Relaxed crystal structures

Ni2Si (Pnma), no spin, relaxed in r2SCAN:
{"group": "Pnma", "cell": {"a": 4.935, "b": 3.698, "c": 7.006}, "sites": [["Ni", "4c", 0.042, 0.25, 0.2058], ["Ni", "4c", 0.1707, 0.25, 0.56], ["Si", "4c", 0.7102, 0.25, 0.6143]]}
